Relaxed structures from a DFT study of the gas-phase protolysis Ni(tmeda)Cl2 + HI → Ni(tmeda)ClI + HCl; tmeda: tetramethylethylenediamine

They can include metastable forms and fragments. Learned potentials proposed many of the starting structures.

A free molecule (6 C, 1 Cl, 16 H, 1 I, 2 N and 1 Ni atoms, triplet), relaxed in ωB97X-D3(BJ):
27
pbc="F F F"
Ni -0.1 1.286 0.888
C 1.407 -1.116 1.749
H 0.427 -1.544 1.986
H 2.137 -1.923 1.557
H 1.721 -0.53 2.621
N 1.312 -0.229 0.573
C 2.652 0.306 0.269
H 3.357 -0.516 0.048
H 3.018 0.874 1.135
H 2.592 0.993 -0.583
C 0.771 -0.962 -0.591
H 1.2 -1.979 -0.645
H 1.083 -0.428 -1.499
C -0.747 -1.031 -0.522
H -1.145 -1.611 -1.374
H -1.059 -1.534 0.403
N -1.323 0.329 -0.501
C -1.275 0.954 -1.835
H -1.867 0.361 -2.556
H -0.241 1.043 -2.187
H -1.679 1.971 -1.769
C -2.724 0.29 -0.041
H -3.347 -0.287 -0.748
H -2.769 -0.154 0.96
H -3.108 1.317 0.022
Cl -1.043 0.711 2.811
I 0.747 3.41 -0.171
